Relaxed crystal structures

CuIn2AsS2 (I-4m2), relaxed in HSE06:
{"group": "I-4m2", "cell": {"a": 4.106, "c": 16.905}, "sites": [["Cu", "2a", 0, 0, 0], ["In", "4e", 0, 0, 0.344], ["As", "2c", 0, 0.5, 0.25], ["S", "4f", 0, 0.5, 0.5703]]}

BaLaCuS3 (Pnma), relaxed in HSE06:
{"group": "Pnma", "cell": {"a": 11.349, "b": 4.253, "c": 11.801}, "sites": [["Ba", "4c", 0.1831, 0.25, 0.007], ["La", "4c", 0.0102, 0.25, 0.6814], ["Cu", "4c", 0.2528, 0.25, 0.291], ["S", "4c", 0.111, 0.25, 0.4409], ["S", "4c", 0.2743, 0.25, 0.7035], ["S", "4c", 0.4502, 0.25, 0.3493]]}
